Relaxed structures from a DFT study of Pt on Sn's site in SnO2 (P42/mnm)

They can include metastable forms, forms that only their symmetry keeps from distorting, and reference structures, such as a clean host or a free molecule. Many lattices were held, and may come from another functional. Learned potentials proposed many of the starting structures, and made any amorphous part.

A supercell with the defect (80 O, 1 Pt and 39 Sn atoms), relaxed in r2SCAN:
120
Lattice="9.5191 -4.7596 -6.4013 -4.7596 -9.5191 6.4013 -9.5191 4.7596 -6.4013" pbc="T T T"
O 0.904 -0.904 -11.23
O 1.438 -3.291 -9.609
O -1.453 -1.452 -9.592
Sn 0 0 -9.607
O -3.286 1.445 -9.607
O -3.833 -5.686 -8.001
O -0.934 -3.842 -7.999
O 3.83 -3.832 -8.005
Sn -2.386 -2.38 -8
Sn 2.372 -2.381 -8.002
O -3.839 -0.921 -7.999
O 0.922 -0.925 -8.004
O -5.686 0.936 -8.006
O -3.333 -8.092 -6.402
O -1.474 -6.241 -6.401
O 3.304 -6.214 -6.401
Sn -4.759 -4.761 -6.401
Sn -0.013 -4.77 -6.401
Sn 4.757 -4.757 -6.401
O -3.308 -3.304 -6.401
O 1.447 -3.309 -6.401
O 6.207 -3.299 -6.401
O -1.457 -1.456 -6.402
O -6.218 -1.45 -6.401
Sn -4.766 0.011 -6.401
Sn 0 0 -6.401
O -8.059 1.447 -6.401
O -3.301 1.458 -6.401
O -5.663 -8.615 -4.829
O -0.926 -8.602 -4.801
O 3.839 -8.593 -4.802
Sn -7.128 -7.15 -4.81
Sn -2.398 -7.162 -4.8
Sn 2.38 -7.139 -4.801
Sn 7.158 -7.117 -4.8
O -3.833 -5.686 -4.802
O 0.92 -5.685 -4.802
O 5.686 -5.677 -4.801
O -5.68 -3.833 -4.799
O -0.934 -3.842 -4.804
O 3.831 -3.832 -4.798
Sn -7.139 -2.38 -4.801
Sn -2.386 -2.379 -4.803
Sn 2.372 -2.381 -4.8
O -8.598 -0.927 -4.799
O -3.839 -0.92 -4.804
O 0.922 -0.925 -4.799
O -5.686 0.936 -4.797
Sn -7.151 2.39 -4.81
O -1.473 -10.965 -3.206
Sn 0.001 -9.523 -3.199
Sn 4.768 -9.517 -3.201
O -3.307 -8.067 -3.191
O 1.457 -8.067 -3.201
O 6.218 -8.056 -3.207
O -6.197 -6.228 -3.208
O -1.459 -6.222 -3.207
O 3.303 -6.212 -3.201
Sn -9.518 -4.763 -3.202
Sn -4.752 -4.757 -3.2
Sn -0.008 -4.762 -3.201
Sn 4.759 -4.756 -3.2
O -8.062 -3.307 -3.2
O -3.301 -3.297 -3.195
O 1.438 -3.291 -3.193
O -10.978 -1.462 -3.195
O -6.217 -1.452 -3.2
O -1.453 -1.452 -3.211
Sn -9.527 -0.003 -3.2
Sn -4.76 0.004 -3.202
Sn 0 0 -3.195
O -3.286 1.445 -3.195
Sn 2.391 -11.91 -1.591
O 0.927 -10.455 -1.604
O -5.682 -8.594 -1.603
O -0.92 -8.599 -1.598
O 3.839 -8.592 -1.602
Sn -7.131 -7.138 -1.601
Sn -2.374 -7.14 -1.599
Sn 2.38 -7.139 -1.6
O -8.59 -5.688 -1.603
O -3.825 -5.677 -1.597
O 0.921 -5.686 -1.602
O -10.445 -3.842 -1.6
O -5.68 -3.834 -1.6
O -0.926 -3.833 -1.6
Sn -11.917 -2.402 -1.602
Sn -7.139 -2.38 -1.601
Sn -2.361 -2.357 -1.602
Sn 2.368 -2.369 -1.591
O -8.599 -0.926 -1.599
O -3.834 -0.917 -1.6
O 0.904 -0.905 -1.572
O -1.459 -10.978 0
O 3.3 -10.966 0
Sn 0.007 -9.53 0
O -3.303 -8.064 0
O 1.459 -8.07 0
O -10.966 -6.22 0
O -6.206 -6.21 0
O -1.451 -6.215 0
Sn -9.516 -4.763 0
Sn -0.001 -4.758 0
Sn -4.746 -4.748 0
O -8.063 -3.306 0
O -3.285 -3.277 0
O -1.427 -1.427 0
Pt 0 0 0
O 0.926 -10.456 1.605
O -5.682 -8.594 1.603
O -0.92 -8.599 1.597
Sn -7.131 -7.138 1.601
Sn -2.374 -7.14 1.599
O -8.59 -5.687 1.604
O -3.825 -5.677 1.597
O -0.926 -3.833 1.6
O -1.474 -10.964 3.206
O -3.306 -8.066 3.191
O -6.197 -6.228 3.208
O -5.664 -8.615 4.829
